Relaxed structures: GaAs/In0.0625Al0.1875Ga0.75As0.875Sb0.125 on GaAs(001)

Each layer is strained to the substrate's lattice, and an alloy is one quasirandom cell.

Bulk In0.0625Al0.1875Ga0.75As0.875Sb0.125, strained in its (001) plane (3 Al, 14 As, 12 Ga, 1 In and 2 Sb atoms), relaxed in r2SCAN+rVV10:
32
Lattice="7.9917 0 0 0 7.9917 0 0 0 11.6396" pbc="T T T"
In 0.097 7.987 0.626
Ga 3.917 0.104 0.741
Ga 7.989 3.985 0.728
Ga 3.999 3.917 0.814
As 1.98 3.98 2.207
As 6.012 3.977 2.218
As 2.065 0.011 2.296
Sb 5.947 0.012 2.286
Ga 1.996 2.016 3.682
Ga 5.985 5.889 3.744
Al 2.012 5.972 3.664
Ga 6.001 2.097 3.764
As 0.018 2.017 5.123
As 3.983 2.025 5.136
As 0.018 5.975 5.12
As 3.98 5.965 5.137
Ga 3.999 0 6.545
Ga 7.988 0.014 6.525
Ga 0.011 3.982 6.551
Ga 3.988 3.994 6.562
As 1.983 0.021 7.972
As 6.007 0.017 7.977
As 2.001 3.974 7.951
As 5.992 3.978 7.958
Al 1.918 5.966 9.316
Al 2.008 2.028 9.411
Ga 5.973 2.013 9.435
Ga 6.049 5.981 9.357
As 0.009 2.11 10.798
As 0.011 5.871 10.795
As 3.974 2.026 10.894
Sb 3.973 5.989 10.901

A superlattice of the two layers (4 Al, 45 As, 42 Ga, 2 In and 3 Sb atoms), relaxed in r2SCAN:
96
Lattice="7.9917 0 0 0 7.9917 0 0 0 34.4125" pbc="T T T"
Ga 0.028 4.008 0.733
Ga 0.001 7.982 0.684
Ga 3.998 7.99 0.674
Ga 3.976 3.996 0.751
As 6.001 3.998 2.121
As 2.002 7.987 2.104
As 5.993 7.988 2.098
As 1.998 4 2.167
Ga 1.997 1.985 3.539
Ga 5.996 1.993 3.521
Ga 2 6.006 3.548
Ga 5.993 5.996 3.528
As 4 1.993 4.942
As 7.988 1.992 4.943
As 7.988 5.999 4.946
As 4.001 5.998 4.95
Ga 3.998 0.001 6.36
Ga 7.989 0 6.356
Ga 3.996 3.994 6.357
Ga 7.99 3.995 6.352
As 1.994 0 7.764
As 5.997 0 7.764
As 1.995 3.995 7.769
As 5.995 3.995 7.77
Ga 1.992 1.993 9.179
Ga 5.997 1.991 9.176
Ga 1.993 5.998 9.178
Ga 5.996 6 9.175
As 3.998 1.982 10.577
As 7.987 1.991 10.599
As 3.998 6.009 10.578
As 7.987 6.001 10.596
Ga 3.994 0 12.018
Ga 7.989 -0.001 12.027
Ga 4.005 3.994 11.95
Ga 7.979 3.997 11.998
As 2.021 3.995 13.349
As 1.999 0.001 13.443
As 5.987 -0.001 13.447
As 5.965 3.995 13.399
Ga 2.012 2.045 14.803
Ga 5.967 2.017 14.84
Ga 2.017 5.946 14.8
Ga 5.964 5.973 14.842
As 0.011 2.113 16.185
As 0.013 5.872 16.179
As 3.971 2.021 16.276
As 3.969 5.972 16.276
In 0.104 7.987 17.635
Ga 3.913 0.001 17.655
Ga 0.002 3.995 17.734
Ga 3.989 3.998 17.742
As 1.996 4.001 19.177
As 5.992 4.001 19.176
Sb 5.922 7.986 19.241
As 2.094 7.983 19.26
Ga 2.023 2.016 20.625
Al 2.014 5.973 20.644
Ga 5.978 2.1 20.698
Ga 5.986 5.892 20.72
As 0.017 2.016 22.043
As 3.986 2.024 22.102
As 0.019 5.977 22.088
As 3.981 5.966 22.109
Ga 4 0.001 23.509
Ga 7.988 0.026 23.471
Ga 0.012 3.972 23.497
Ga 3.988 3.994 23.524
As 1.98 0.025 24.924
As 6.011 0.021 24.929
As 1.998 3.97 24.905
As 5.997 3.977 24.91
Al 1.917 5.967 26.264
Ga 6.053 5.983 26.306
Al 2.009 2.026 26.364
Ga 5.977 2.013 26.385
As 0.011 2.104 27.748
As 0.013 5.873 27.744
As 3.978 2.027 27.84
Sb 3.975 5.992 27.847
In 0.093 7.985 29.219
Ga 3.922 0.109 29.329
Ga 7.991 3.983 29.307
Ga 4.001 3.917 29.397
As 1.98 3.979 30.782
As 6.016 3.973 30.796
As 2.068 0.017 30.881
Sb 5.947 0.017 30.885
Al 2.017 5.969 32.232
Ga 1.992 2.023 32.266
Ga 5.983 5.88 32.323
Ga 6.009 2.107 32.359
As 0.026 2.024 33.729
As 3.978 2.039 33.715
As 3.975 5.949 33.709
As 0.026 5.97 33.681
